Relaxed crystal structures

Zr2In (P63/mmc), relaxed in r2SCAN:
{"group": "P6_3/mmc", "cell": {"a": 5.061, "c": 6.051}, "sites": [["Zr", "2a", 0, 0, 0], ["Zr", "2d", "1/3", "2/3", 0.75], ["In", "2c", "1/3", "2/3", 0.25]]}

Zr2Pb (P63/mmc), relaxed in r2SCAN:
{"group": "P6_3/mmc", "cell": {"a": 5.129, "c": 6.023}, "sites": [["Zr", "2a", 0, 0, 0], ["Zr", "2d", "1/3", "2/3", 0.75], ["Pb", "2c", "1/3", "2/3", 0.25]]}

Zr11NbSn6 (P-31m), relaxed in r2SCAN:
{"group": "P-31m", "cell": {"a": 8.736, "c": 5.947}, "sites": [["Nb", "1a", 0, 0, 0], ["Zr", "1b", 0, 0, 0.5], ["Zr", "2c", "1/3", "2/3", 0], ["Zr", "2d", "1/3", "2/3", 0.5], ["Zr", "6k", 0.6708, 0, 0.2376], ["Sn", "6k", 0.3352, 0, 0.2567]]}

Zr11TiSn6 (P-31m), relaxed in r2SCAN:
{"group": "P-31m", "cell": {"a": 8.742, "c": 5.953}, "sites": [["Ti", "1a", 0, 0, 0], ["Zr", "1b", 0, 0, 0.5], ["Zr", "2c", "1/3", "2/3", 0], ["Zr", "2d", "1/3", "2/3", 0.5], ["Zr", "6k", 0.6687, 0, 0.2476], ["Sn", "6k", 0.3337, 0, 0.2506]]}

Zr4GaSb (P-6m2), relaxed in r2SCAN:
{"group": "P-6m2", "cell": {"a": 4.975, "c": 5.856}, "sites": [["Zr", "2g", 0, 0, 0.245], ["Zr", "1e", "2/3", "1/3", 0], ["Zr", "1d", "1/3", "2/3", 0.5], ["Ga", "1c", "1/3", "2/3", 0], ["Sb", "1f", "2/3", "1/3", 0.5]]}

Zr2Sn (Pnma), relaxed in r2SCAN:
{"group": "Pnma", "cell": {"a": 5.998, "b": 4.845, "c": 9.224}, "sites": [["Zr", "4c", 0.1104, 0.25, 0.1963], ["Zr", "4c", 0.1506, 0.25, 0.5362], ["Sn", "4c", 0.1733, 0.25, 0.8661]]}

Zr2Sn (P-62m), relaxed in r2SCAN:
{"group": "P-62m", "cell": {"a": 7.823, "c": 3.924}, "sites": [["Zr", "3f", 0.2613, 0, 0], ["Zr", "3g", 0.5986, 0, 0.5], ["Sn", "2c", "1/3", "2/3", 0], ["Sn", "1b", 0, 0, 0.5]]}

Zr2Sn (Pnma), relaxed in r2SCAN:
{"group": "Pnma", "cell": {"a": 7.611, "b": 3.935, "c": 9.301}, "sites": [["Zr", "4c", 0.8736, 0.25, 0.0672], ["Zr", "4c", 0.9449, 0.25, 0.6669], ["Sn", "4c", 0.2621, 0.25, 0.136]]}
